Relaxed structures: amorphous SiO2/HfO2 with an oxide layer of 75% In and 25% Nb

Each slab has the added oxide between SiO2 below and HfO2 above. Learned potentials melted, quenched and relaxed it. DFT then relaxed only its middle, for up to 12 steps.

A slab (Hf24In6Nb2O110Si24), relaxed in r2SCAN:
166
Lattice="10.5 0 0 0 10.5 0 0 0 29" pbc="T T F"
O 3.287 2.171 5.12
O 3.533 9.895 5.065
O 1.272 0.677 5.153
O 3.229 7.18 5.414
O 9.991 2.781 5.507
O 2.45 4.68 5.631
Si 2.821 0.724 5.668
O 5.011 3.895 5.808
O 9.232 0.253 5.856
Si 0.002 1.269 5.914
O 7.404 2.807 5.964
Si 3.462 3.5 6.027
Si 3.416 8.642 6.095
Si 2.376 6.126 6.325
Si 8.826 3.444 6.435
O 8.62 5.064 6.534
O 0.836 6.633 6.487
Si 6.089 3.212 6.811
O 1.993 8.897 6.891
O 4.726 8.61 7.028
O 7.237 9.408 6.982
O 6.768 6.92 7.228
Si 8.752 9.887 7.156
O 3.221 0.674 7.274
O 9.786 8.64 7.329
Si 0.744 7.982 7.418
O 0.48 1.343 7.474
O 5.498 1.942 7.634
O 3.233 3.182 7.627
Si 7.53 5.58 7.65
Si 6.188 8.374 7.646
O 3.021 6.167 7.84
O 6.457 4.384 7.863
O 9.069 2.975 7.977
Si 3.953 1.817 8.175
O 8.807 0.345 8.475
Si 9.789 1.639 8.534
O 8.431 5.921 8.901
O 1.165 7.633 8.941
Si 2.486 6.736 9.309
O 6.436 8.609 9.252
O 3.845 1.435 9.72
O 10.229 2.015 10.018
O 3.696 7.477 10.008
O 1.899 5.629 10.358
Si 8.534 5.894 10.49
In 7.169 10.189 10.458
O 7.002 1.697 10.599
O 9.075 4.4 10.878
O 9.489 7.096 10.883
In 5.438 7.745 10.963
O 6.995 6.123 11.072
O 5.014 9.895 11.066
Si 3.991 0.651 11.15
Si 9.963 3.082 11.236
O 0.968 3.602 11.645
O 2.528 0.313 11.721
Si 1.584 5.088 11.832
O 10.388 9.989 11.88
Si 6.395 2.072 12.025
O 4.773 1.716 12.136
O 7.427 8.999 12.16
O 9.205 2.278 12.383
In 9.502 8.223 12.509
Si 1.222 10.453 12.634
O 6.322 3.54 12.736
O 2.976 4.968 12.71
O 0.618 5.982 12.82
O 5.041 6.747 12.777
In 6.756 5.526 13.065
O 7.034 1.266 13.32
O 1.615 9.062 13.461
O 8.651 5.824 13.566
Si 3.899 5.945 13.627
O 0.946 1.187 13.668
O 10.406 3.822 14.131
Si 10.136 5.415 14.055
In 7.254 9.792 14.219
Hf 9.268 2.007 14.368
O 2.996 7.008 14.442
O 9.079 8.366 14.527
O 4.84 5.001 14.586
Hf 5.848 2.618 14.671
Si 2.391 8.483 14.741
In 1.694 2.83 14.757
O 3.595 9.511 15.088
O 8.877 0.238 15.202
O 3.743 2.392 15.201
O 7.803 3.144 15.207
O 6.184 8.343 15.285
O 5.724 0.749 15.385
O 10.496 6.094 15.446
O 2.092 4.53 15.884
O 0.106 2.15 16.032
O 1.392 8.356 16.006
Nb 3.94 0.519 16.147
Hf 9.854 8.96 16.26
O 5.734 3.43 16.469
Hf 3.923 4.433 16.589
O 2.116 0.801 16.669
O 7.426 6.064 16.716
Nb 6.752 7.787 16.939
Hf 1.279 6.236 16.991
Hf 7.515 4.12 17.156
Si 0.729 1.384 17.326
O 3.429 6.226 17.363
O 8.101 9.004 17.362
O 10.247 0.085 17.696
O 10.132 7.464 17.668
O 4.516 0.013 17.773
O 9.013 3.295 18.003
O 3.689 3.387 18.159
O 5.463 7.758 18.237
O 0.693 5.135 18.511
O 1.022 2.264 18.609
O 6.481 4.159 18.841
O 1.821 7.377 19.11
O 7.012 0.12 19.27
Hf 3.752 7.071 19.266
Hf 8.928 10.467 19.363
Hf 10.225 3.517 19.51
Hf 10.416 6.948 19.647
Hf 4.873 3.585 19.703
Hf 5.139 10.445 19.718
O 9.354 8.681 20.129
O 4.339 1.681 20.171
O 9.288 1.723 20.189
O 3.979 5.316 20.169
O 9.362 5.313 20.212
O 4.034 8.844 20.18
O 5.337 0.005 21.828
O 0.091 3.497 21.845
O 5.338 3.502 21.828
O 0.09 6.999 21.845
O 5.339 7.004 21.825
O 0.089 10.495 21.842
O 8.063 0.008 22.035
O 2.813 3.502 22.026
O 8.065 3.505 22.033
O 2.81 7.002 22.022
O 8.067 7.007 22.034
O 2.81 10.499 22.023
Hf 3.93 1.751 22.309
Hf 9.181 1.755 22.329
Hf 3.929 5.254 22.309
Hf 9.182 5.255 22.329
Hf 3.929 8.752 22.307
Hf 9.181 8.757 22.328
Hf 6.59 0.007 23.417
Hf 1.35 3.498 23.424
Hf 6.591 3.506 23.416
Hf 1.349 6.999 23.424
Hf 6.591 7.006 23.413
Hf 1.348 10.497 23.422
O 0.058 1.748 23.797
O 2.5 1.748 23.841
O 5.3 1.758 23.785
O 0.054 5.247 23.802
O 2.497 5.253 23.841
O 5.298 5.259 23.783
O 7.738 5.256 23.846
O 2.498 8.746 23.841
O 0.054 8.755 23.801
O 5.298 8.756 23.781
O 7.738 8.758 23.847
O 7.741 1.758 23.851

A slab (Hf24In6Nb2O110Si24), relaxed in r2SCAN:
166
Lattice="10.5 0 0 0 10.5 0 0 0 29" pbc="T T F"
O 6.418 1.572 5.262
O 6.151 4.342 5.288
O 4.098 6.416 5.263
O 1.29 6.825 5.307
O 8.534 3.008 5.435
O 9.166 7.465 5.407
O 7.341 9.453 5.568
O 0.769 2.7 5.834
Si 6.956 3.012 5.831
O 6.619 6.899 5.839
O 4.811 10.078 5.827
O 10.021 4.987 5.896
Si 5.498 5.743 5.895
Si 6.309 0.128 6.021
Si 10.364 6.546 6.037
Si 2.75 7.057 6.002
Si 7.791 7.989 6.122
Si 9.867 3.431 6.242
O 2.774 8.665 6.233
O 2.642 0.963 6.292
Si 3.431 10.082 6.655
Si 2.055 2.389 6.79
O 3.116 3.634 6.81
O 5.06 5.32 7.401
O 2.64 6.227 7.396
O 6.863 2.955 7.464
O 6.517 0.387 7.606
O 10.346 6.828 7.648
O 8.091 8.083 7.729
O 9.66 3.035 7.817
Si 3.524 4.917 7.755
O 1.585 2.335 8.348
O 3.594 10.123 8.262
Si 6.589 1.735 8.491
Si 9.029 7.041 8.568
O 8.13 5.674 8.742
Si 0.023 2.146 8.885
O 10.241 0.572 8.957
O 5.039 1.849 8.965
O 3.357 4.279 9.274
Si 4.134 0.59 9.463
O 7.617 1.296 9.638
In 8.643 9.991 9.583
O 9.256 7.988 9.873
Si 7.294 5.506 10.11
O 6.559 4.073 10.208
O 6.081 6.609 10.178
O 3.013 1.479 10.254
O 10.32 2.901 10.323
O 5.066 10.074 10.342
Si 3.203 3.123 10.448
O 8.364 5.564 11.321
O 3.526 6.57 11.371
O 4.434 3.195 11.468
O 2.011 3.639 11.469
Si 5.123 6.655 11.513
O 7.524 9.674 11.6
Si 0.385 3.578 11.663
Si 5.862 3.851 11.671
Si 5.81 9.615 11.685
O 0.205 5.249 11.809
O 5.487 8.1 12.154
O 5.641 5.343 12.367
O 6.756 2.888 12.543
Si 9.364 6.156 12.498
In 2.086 5.993 12.622
O 8.428 7.487 12.812
O 5.333 0.028 12.899
O 10.364 2.939 13.034
Si 8.304 9.067 12.968
O 0.324 7.166 13.179
O 9.819 9.559 13.363
O 9.032 5.28 13.86
In 7.927 3.353 14.036
Si 0.179 8.449 14.233
O 7.374 9.479 14.193
O 2.505 5.96 14.611
O 1.537 9.049 14.839
Nb 5.637 10.106 14.756
O 3.821 0.534 14.987
O 6.192 1.588 15.121
In 0.302 2.825 15.115
O 2.323 3.341 15.122
O 8.836 1.994 15.215
O 5.018 8.472 15.361
O 7.274 4.674 15.595
O 9.85 7.871 15.574
Si 2.829 4.798 15.658
O 4.456 4.453 15.79
Hf 8.771 5.998 15.771
In 4.378 2.352 15.954
Hf 2.352 10.368 16.104
O 0.767 1.076 16.151
O 10.248 4.683 16.264
Hf 7.483 1.369 16.684
O 6.496 10.038 16.7
O 7.113 6.756 17.009
Hf 5.947 4.983 17.128
O 2.388 5.064 17.212
O 6.228 2.966 17.347
Hf 5.414 8.36 17.401
O 3.773 9.556 17.424
O 3.12 1.689 17.466
O 9.179 10.178 17.551
O 8.906 2.562 17.68
O 4.604 6.509 17.659
O 9.421 6.473 17.726
Hf 10.335 8.401 17.704
O 1.285 9.791 17.97
O 0.89 3.14 18.091
Hf 0.102 1.256 18.172
Nb 0.409 5.04 18.207
O 1.262 7.008 18.307
O 6.903 1.181 18.831
O 6.946 4.873 18.977
Hf 3.114 6.315 19.075
O 6.708 8.244 19.092
Hf 2.748 2.928 19.169
Hf 7.775 2.918 19.233
Hf 7.945 6.606 19.158
Hf 3.036 10.252 19.224
In 7.894 9.974 19.275
O 4.146 4.569 19.546
O 9.409 8.243 19.538
O 1.586 1.215 19.587
O 1.669 4.83 19.628
O 9.475 4.77 19.568
O 3.865 8.248 19.613
O 4.167 1.288 19.734
O 9.336 1.298 19.767
O 2.973 2.985 21.299
O 8.223 2.985 21.302
O 2.973 6.487 21.299
O 8.223 6.485 21.301
O 2.973 9.985 21.299
O 8.223 9.983 21.301
O 0.25 2.982 21.502
O 5.502 2.984 21.497
O 0.251 6.481 21.5
O 5.502 6.483 21.496
O 0.251 9.982 21.498
O 5.501 9.984 21.496
Hf 4.39 1.235 21.784
Hf 9.64 1.23 21.786
Hf 4.39 4.734 21.782
Hf 9.639 4.731 21.787
Hf 4.389 8.234 21.782
Hf 9.638 8.231 21.787
Hf 1.726 2.981 22.886
Hf 6.975 2.982 22.887
Hf 1.726 6.481 22.887
Hf 6.976 6.483 22.887
Hf 1.727 9.98 22.886
Hf 6.974 9.983 22.886
O 0.581 1.23 23.312
O 3.023 1.233 23.256
O 5.83 1.234 23.308
O 8.272 1.232 23.259
O 0.581 4.732 23.314
O 3.021 4.733 23.255
O 5.83 4.735 23.31
O 8.271 4.734 23.26
O 0.582 8.231 23.311
O 3.023 8.234 23.258
O 5.831 8.234 23.308
O 8.272 8.234 23.261

A slab (Hf24In6Nb2O110Si24), relaxed in r2SCAN:
166
Lattice="10.5 0 0 0 10.5 0 0 0 29" pbc="T T F"
O 5.259 4.156 5.242
O 2.559 4.74 5.172
O 4.433 6.752 5.186
O 10.474 4.151 5.509
Si 4.066 5.213 5.62
O 2.59 8.597 5.618
O 5.955 1.586 5.726
O 5.133 9.379 5.681
O 7.864 3.404 5.919
O 10.284 9.016 5.897
Si 4.122 8.143 6.025
Si 6.244 3.152 6.106
Si 1.242 4.993 6.123
O 0.971 6.608 6.155
O 7.634 10.082 6.183
Si 6.064 0.06 6.34
Si 1.165 8.214 6.326
Si 9.262 3.897 6.584
Si 8.955 9.348 6.822
O 3.843 5.244 7.219
O 9.126 5.378 7.226
O 8.441 7.936 7.396
O 4.256 7.725 7.623
O 5.896 3.523 7.652
O 1.379 4.453 7.675
O 5.434 0.229 7.84
O 9.848 2.943 7.798
O 1.408 8.662 7.859
O 6.817 6.023 7.999
O 9.446 10.3 8.036
Si 8.358 6.497 8.076
Si 3.867 6.323 8.412
Si 6.134 4.733 8.713
Si 0.545 3.571 8.773
O 4.827 5.463 9.405
O 2.726 6.893 9.372
Si 1.68 8.12 9.353
Si 5.704 10.4 9.409
O 7.262 9.924 9.49
Si 8.787 10.395 9.524
O 8.701 6.609 9.633
O 10.457 4.697 9.737
O 1.367 2.66 9.83
O 7.093 4.132 9.824
O 0.516 7.353 10.139
O 5.33 1.272 10.199
O 8.794 1.353 10.242
O 4.912 9.198 10.185
O 1.828 9.523 10.215
Si 10.044 6.102 10.344
O 9.709 9.552 10.583
Si 0.636 9.874 11.251
Si 1.597 2.377 11.431
O 0.492 1.066 11.608
O 3.07 1.826 11.59
Si 4.68 1.496 11.696
Si 9.2 1.5 11.815
In 6.984 3.744 11.762
Si 4.844 9.037 11.829
O 9.933 5.807 11.892
O 8.889 2.983 12.229
O 3.433 8.289 12.215
O 4.801 0.056 12.418
O 5.434 2.672 12.447
O 6.066 8.232 12.451
O 1.128 3.388 12.605
O 0.955 9.202 12.673
O 8.82 0.414 12.914
O 7.388 5.382 12.885
Si 8.91 5.775 13.111
Si 2.392 8.663 13.385
O 8.879 7.296 13.652
Si 0.537 3.732 14.141
O 9.704 4.808 14.208
O 1.74 7.404 14.189
In 6.846 7.884 14.242
O 2.953 9.741 14.395
In 10.259 8.319 14.759
In 9.254 0.837 14.89
O 0.007 2.444 14.913
O 1.608 4.583 14.992
O 8.291 9.171 15.264
O 4.155 6.094 15.411
O 0.363 10.134 15.487
O 7.139 6.328 15.597
Hf 2.171 6.263 15.878
O 3.051 1.759 16.014
O 5.823 8.776 15.972
O 7.577 1.006 16.198
O 0.081 6.833 16.212
Hf 2.328 10.477 16.173
O 7.264 3.99 16.281
Nb 5.607 5.288 16.286
In 8.948 5.319 16.282
O 4.843 3.693 16.826
Nb 7.296 9.687 16.85
O 2.43 8.23 16.877
Hf 7.46 2.577 17.71
O 9.413 3.746 17.728
In 4.371 8.265 17.739
Hf 3.803 2.218 17.796
O 3.749 10.48 17.758
O 1.356 0.675 17.943
O 5.381 6.247 17.907
O 1.865 5.935 17.954
O 8.749 9.176 17.965
O 2.063 3.271 18.173
O 9.081 6.324 18.18
O 5.791 1.545 18.269
Hf 0.331 7.302 18.349
O 8.992 1.35 18.363
O 6.193 9.171 18.409
Hf 0.299 2.403 18.536
O 7.202 3.837 19.278
O 4.108 3.769 19.409
O 0.48 8.991 19.432
Hf 2.249 4.771 19.628
Hf 2.201 10.191 19.59
Hf 9.203 10.314 19.642
Hf 5.395 0.03 19.652
Hf 8.975 4.975 19.661
Hf 5.534 5.166 19.732
O 3.807 8.97 19.725
O 0.279 3.78 19.968
O 3.664 1.13 20.087
O 0.307 6.296 20.083
O 7.333 0.519 20.186
O 0.321 1.011 20.171
O 3.767 6.15 20.172
O 7.317 6.174 20.221
O 2.05 5.049 21.788
O 5.551 5.049 21.788
O 9.052 5.048 21.787
O 2.051 10.297 21.789
O 5.55 10.298 21.789
O 9.053 10.298 21.79
O 2.051 2.323 21.981
O 5.551 2.324 21.983
O 9.048 2.324 21.981
O 2.05 7.575 21.98
O 5.551 7.575 21.983
O 9.05 7.574 21.981
Hf 0.299 1.209 22.271
Hf 3.8 1.208 22.272
Hf 7.299 1.209 22.272
Hf 0.299 6.459 22.27
Hf 3.8 6.46 22.27
Hf 7.3 6.46 22.27
Hf 2.051 3.795 23.37
Hf 5.551 3.795 23.371
Hf 9.05 3.796 23.371
Hf 2.051 9.045 23.372
Hf 5.551 9.045 23.373
Hf 9.052 9.045 23.373
O 0.299 5.089 23.744
O 3.799 5.089 23.744
O 7.302 5.088 23.744
O 0.301 10.339 23.746
O 3.8 10.339 23.747
O 7.3 10.338 23.746
O 0.3 2.648 23.794
O 3.8 2.648 23.797
O 7.3 2.647 23.799
O 0.301 7.897 23.796
O 3.799 7.897 23.796
O 7.301 7.897 23.798

A slab (Hf24In6Nb2O110Si24), relaxed in r2SCAN:
166
Lattice="10.5 0 0 0 10.5 0 0 0 29" pbc="T T F"
O 8.712 0.802 5.232
O 0.924 1.578 5.347
O 3.571 0.845 5.399
O 3.072 6.178 5.388
O 9.361 3.34 5.474
O 2.744 3.464 5.488
O 6.132 10.405 5.63
O 8.337 8.736 5.673
Si 9.87 1.815 5.811
O 0.664 5.128 5.795
Si 2.43 1.911 5.916
O 8.807 6.131 5.883
O 4.128 8.732 5.858
Si 2.249 4.91 6.036
Si 7.721 10.218 5.975
Si 9.651 4.77 6.218
Si 4.583 10.281 6.157
Si 3.612 7.319 6.444
Si 8.448 7.494 6.714
O 4.711 6.505 7.322
O 9.931 1.533 7.415
O 7.008 7.413 7.408
O 2.51 1.845 7.543
O 2.352 7.602 7.454
O 7.852 10.403 7.588
O 2.392 4.998 7.661
O 4.439 0.126 7.76
O 9.295 4.494 7.79
O 9.434 7.773 7.992
O 7.606 2.42 8.084
O 6.715 4.896 8.172
Si 6.062 6.389 8.182
Si 8.604 1.15 8.269
Si 7.96 3.932 8.543
Si 2.115 6.365 8.492
Si 3.667 1.329 8.561
O 4.771 2.489 8.938
O 0.716 6.504 9.23
Si 9.86 7.323 9.477
O 3.169 6.425 9.75
O 5.888 6.927 9.691
O 8.944 0.692 9.756
O 3.181 0.847 10
O 8.556 3.707 10.006
O 2.562 8.908 10.233
O 9.916 8.676 10.333
O 9.005 6.253 10.372
O 0.831 0.343 10.643
Si 4.554 2.998 10.558
Si 9.848 10.241 10.695
O 2.975 3.445 10.939
O 5.689 4.162 10.88
Si 3.001 7.529 10.915
Si 2.331 10.351 10.94
Si 9.247 4.766 11.009
Si 5.971 7.466 11.202
O 0.301 4.369 11.268
O 6.876 8.743 11.38
O 5 1.866 11.641
O 4.408 7.779 11.745
Si 1.681 3.707 11.95
O 1.889 7.138 11.989
O 8.195 4.502 12.234
Si 6.55 4.687 12.192
O 6.358 6.284 12.232
O 9.313 10.487 12.185
O 2.701 10.255 12.511
O 1.043 2.392 12.694
O 2.24 4.783 13.039
In 7.454 9.798 13.01
O 7.536 1.507 13.226
Hf 9.622 1.819 13.327
Si 1.762 6.306 13.377
Hf 5.534 1.802 13.476
O 5.904 4.019 13.531
O 0.197 6.312 13.734
O 5.488 10.263 13.735
In 4.258 8.568 14.079
In 2.063 0.632 14.291
O 3.703 2.237 14.333
O 2.697 7.062 14.474
O 8.486 8.806 14.488
O 10.463 0.563 14.575
O 9.256 3.18 14.654
O 7.794 5.959 14.725
Hf 9.405 7.005 14.998
O 5.579 7.485 15.307
Hf 6.167 5.244 15.409
O 3.048 9.609 15.469
O 1.403 3.977 15.829
O 0.132 8.419 15.892
O 8.142 1.175 15.982
Si 8.385 2.78 15.959
O 6.936 3.499 15.991
O 4.198 4.736 16.04
Hf 9.284 9.995 16.025
Nb 3.12 3.001 16.062
O 2.033 1.456 16.287
In 2.052 7.909 16.51
O 9.805 5.882 16.674
O 4.519 2.021 16.958
O 7.822 8.941 17.105
Hf 5.891 8.176 17.223
O 9.293 3.192 17.263
Nb 0.549 4.711 17.324
In 3.302 0.114 17.514
O 6.177 5.934 17.466
O 1.864 6.089 17.608
O 3.994 7.502 17.585
O 5.323 10.056 17.723
Hf 3.93 5.534 17.939
O 9.805 10.264 17.94
O 2.82 3.777 18.009
O 1.919 9.15 18.18
Hf 5.843 1.71 18.471
O 6.798 3.46 18.853
O 2.096 0.991 19.03
O 7.599 0.937 19.051
O 0.366 3.921 19.078
Hf 8.154 9.485 19.1
Hf 8.756 2.946 19.241
O 6.801 7.83 19.188
Hf 6.861 5.733 19.434
Hf 0.672 10.135 19.373
In 2.034 2.846 19.691
O 8.661 4.94 19.675
O 4.851 5.166 19.702
O 10.045 1.396 19.923
O 4.602 1.507 19.858
O 9.776 8.605 19.865
O 3.104 3.083 21.46
O 8.358 3.101 21.459
O 3.109 6.572 21.466
O 8.361 6.601 21.458
O 3.103 10.095 21.469
O 8.356 10.09 21.467
O 5.633 3.092 21.647
O 5.634 6.588 21.649
O 0.381 3.094 21.661
O 0.388 6.595 21.658
O 0.382 10.091 21.674
O 5.628 10.093 21.663
Hf 4.512 1.343 21.95
Hf 4.513 4.838 21.944
Hf 9.768 4.847 21.945
Hf 4.52 8.338 21.947
Hf 9.769 1.344 21.952
Hf 9.769 8.341 21.957
Hf 1.853 3.09 23.049
Hf 7.097 3.096 23.04
Hf 7.102 6.592 23.04
Hf 7.1 10.094 23.048
Hf 1.852 6.586 23.051
Hf 1.853 10.09 23.057
O 3.143 1.343 23.426
O 8.389 1.35 23.414
O 3.142 4.83 23.42
O 8.389 4.851 23.411
O 3.144 8.334 23.414
O 8.392 8.343 23.423
O 0.702 1.345 23.482
O 5.95 1.349 23.473
O 0.699 4.844 23.478
O 5.948 4.843 23.469
O 0.704 8.336 23.487
O 5.953 8.339 23.471

A slab (Hf24In6Nb2O110Si24), relaxed in r2SCAN:
166
Lattice="10.5 0 0 0 10.5 0 0 0 29" pbc="T T F"
O 4.519 5.859 5.117
O 4.384 8.617 5.219
O 6.736 7.377 5.256
O 4.951 3.143 5.452
O 8.844 5.83 5.594
Si 5.155 7.275 5.64
O 5.227 0.574 5.654
O 8.979 3.137 5.793
O 2.621 10.382 5.906
O 0.638 4.596 6.051
Si 4.517 4.554 6.108
Si 4.161 9.939 6.125
Si 8.043 7.101 6.191
O 8.569 0.456 6.3
Si 9.541 4.578 6.31
O 9.036 8.365 6.253
O 1.422 2.11 6.361
Si 5.426 1.963 6.469
Si 8.461 1.982 6.815
O 3.075 4.313 6.801
Si 1.598 0.597 6.941
Si 1.624 3.633 6.915
O 6.899 2.22 7.034
Si 9.264 9.726 7.089
O 0.322 10.137 7.134
O 5.689 4.797 7.215
O 5.017 7.252 7.266
O 7.51 6.721 7.688
O 4.508 1.939 7.822
O 4.37 9.854 7.765
O 9.303 4.631 7.943
Si 6.006 6.187 7.987
O 9.339 2.092 8.196
O 2.257 0.732 8.42
O 1.1 3.578 8.468
Si 3.866 0.668 8.606
O 8.564 9.489 8.557
Si 10.008 3.449 8.828
O 5.735 6.081 9.574
Si 8.704 8.793 10.021
O 9.99 7.801 10.082
O 2.177 8.192 10.097
O 4.199 0.467 10.165
O 9.779 3.85 10.337
O 7.262 8.062 10.302
O 1.085 5.8 10.76
Si 6.277 6.91 10.849
Si 0.931 7.437 10.792
In 3.509 9.324 11.08
O 6.123 2.603 11.159
O 8.86 9.843 11.264
Si 0.117 4.686 11.441
O 4.947 7.45 11.669
O 7.039 5.952 11.89
O 9.426 1.994 12.088
In 7.492 1.619 12.26
O 9.556 5.504 12.335
O 0.924 7.912 12.339
In 4.785 3.228 12.414
O 0.882 3.626 12.392
Si 8.442 9.505 12.838
Si 8.282 6.304 12.876
O 6.895 10.087 12.893
O 8.488 7.896 12.975
Si 0.099 2.35 13.103
O 4.152 9.368 13.058
O 1.029 1.012 13.344
Si 4.486 7.777 13.291
O 3.183 2.865 13.497
O 3.091 7.012 13.602
Si 1.522 7.575 13.827
O 5.9 4.088 13.968
O 9.23 10.308 13.963
O 7.46 1.946 14.319
O 5.722 7.619 14.324
O 8.073 5.749 14.368
O 1.686 9.076 14.452
O 10.075 2.828 14.595
O 0.599 6.577 14.621
Si 1.385 0.133 14.671
O 5.091 1.482 14.701
In 5.781 9.949 14.766
Si 3.589 2.156 14.892
O 2.634 0.963 15.289
In 9.858 5.026 15.303
Nb 6.236 3.059 15.436
Hf 8.925 1.149 15.578
O 0.346 0.179 15.939
In 6.874 6.603 15.898
O 4.079 3.243 16.002
O 7.474 10.24 16.056
O 4.423 9.349 16.152
O 7.948 2.949 16.422
O 0.9 4.549 16.541
O 6.054 4.775 16.542
O 8.601 5.702 16.939
O 6.572 7.812 17.6
O 9.255 0.715 17.677
O 2.14 8.337 17.847
O 2.441 0.335 17.864
O 5.89 2.644 17.87
O 9.49 8.543 17.892
Hf 0.624 9.87 17.9
O 2.407 2.948 18.014
Hf 4.283 3.989 17.991
Hf 3.972 9.548 17.982
Hf 7.713 9.725 18.049
Hf 7.576 4.286 18.113
O 5.832 10.364 18.249
O 9.607 3.542 18.294
Nb 0.989 4.256 18.294
O 2.829 5.401 18.507
O 5.6 5.218 18.918
O 0.498 5.917 19.232
Hf 6.16 7.009 19.429
Hf 2.27 7.122 19.389
Hf 9.422 7.201 19.405
O 0.554 0.581 19.517
Hf 5.875 1.475 19.534
Hf 2.437 1.586 19.523
Hf 9.38 1.865 19.466
O 7.93 5.867 19.482
O 4.224 7.988 19.588
O 7.76 0.575 19.654
O 4.075 0.43 19.804
O 4.192 3.017 19.866
O 7.623 3.087 19.892
O 0.66 8.373 19.945
O 7.703 8.412 19.896
O 0.798 3.062 19.999
O 2.449 1.941 21.587
O 5.942 1.939 21.588
O 9.436 1.939 21.588
O 2.446 7.197 21.562
O 5.939 7.193 21.566
O 9.438 7.194 21.563
O 2.446 4.468 21.772
O 5.941 4.466 21.782
O 9.442 4.465 21.777
O 2.448 9.724 21.76
O 5.951 9.722 21.763
O 9.446 9.723 21.761
Hf 0.697 8.608 22.04
Hf 4.198 8.605 22.042
Hf 7.696 8.604 22.044
Hf 4.193 3.35 22.074
Hf 0.694 3.353 22.069
Hf 7.691 3.352 22.075
Hf 2.449 0.684 23.164
Hf 5.949 0.683 23.167
Hf 9.446 0.683 23.166
Hf 2.445 5.946 23.151
Hf 5.942 5.946 23.158
Hf 9.443 5.946 23.153
O 0.696 1.979 23.539
O 4.195 1.978 23.548
O 7.691 1.98 23.549
O 0.693 7.238 23.512
O 4.191 7.237 23.519
O 7.691 7.238 23.52
O 0.696 4.798 23.587
O 4.19 4.795 23.594
O 7.694 4.798 23.592
O 0.698 10.035 23.578
O 4.199 10.034 23.578
O 7.7 10.035 23.583
